Computed properties of PtAgGa2 (Pmc21)

PtAgGa2 was built from PtAuGa2 (Pmc21; itself a constructed crystal) by replacing Au by Ag.

Structure relaxed by r2SCAN in our DFT code. Relaxed separately: PBEsol (our DFT code), the machine-learned potential SevenNet-l3i5 and optPBE-vdW (VASP).

Computing times, on virtual CPUs of a shared Intel Xeon server
Method | k-points | One run
r2SCAN (our DFT code) | 10×6×6 | 4.7 min on 1 CPU
PBEsol (our DFT code) | 10×6×6 | 2.7 min on 1 CPU
optPBE-vdW (VASP) | 10×6×6 | not given
r2SCAN+SOC (our DFT code) | 10×6×6 | 3.3 min on 4 CPUs
SevenNet-l3i5 | n/a | under 1 s on 1 CPU
One run is the wall time to compute the 8-atom cell from scratch, at fixed geometry with those k-points, plus any analysis of its bands, orbitals and charges, which differs between methods.

optPBE-vdW is a nonlocal van der Waals functional whose exchange was fitted to molecular dimers. The density of states is a broadened average over interpolated bands, and can be 20% or more from the value at the Fermi level itself.

data_PtAgGa2
_symmetry_space_group_name_H-M 'Pmc21'
_symmetry_Int_Tables_number 26
_cell_length_a 3.442
_cell_length_b 6.624
_cell_length_c 5.879
_cell_angle_alpha 90
_cell_angle_beta 90
_cell_angle_gamma 90
loop_
_atom_site_label
_atom_site_fract_x
_atom_site_fract_y
_atom_site_fract_z
Ga1 0 0.7067 0.1619
Ga2 0.5 0.1603 0.3124
Pt1 0 0.0716 0.002
Ag1 0.5 0.5559 0.489

Property | Method and value
Formation energy (eV/atom) | r2SCAN gives −0.356, PBEsol gives −0.360, SevenNet-l3i5 gives −0.359, optPBE-vdW gives −0.320
Volume per atom (Å³) | r2SCAN gives 16.75, PBEsol gives 16.41, SevenNet-l3i5 gives 17.77, optPBE-vdW gives 17.64
Bulk modulus (GPa) | r2SCAN gives 108, PBEsol gives 115, SevenNet-l3i5 gives 90
Density of states within 0.4 eV of E_F (states/eV per atom) | r2SCAN gives 0.24, PBEsol gives 0.26, optPBE-vdW gives 0.29
Shear modulus (GPa) | r2SCAN gives 41, PBEsol gives 40, SevenNet-l3i5 gives 20
Debye temperature from elasticity (K) | r2SCAN gives 252, PBEsol gives 250, SevenNet-l3i5 gives 180

It has no band gap in r2SCAN. With 13×8×8 k-points in place of 10×6×6, r2SCAN gives a density of states within 0.4 eV of E_F of 0.26 states/eV per atom.

At 0 K, PBEsol finds no imaginary vibration at the zone centre, though SevenNet-l3i5 finds a vibration that is very soft or unstable.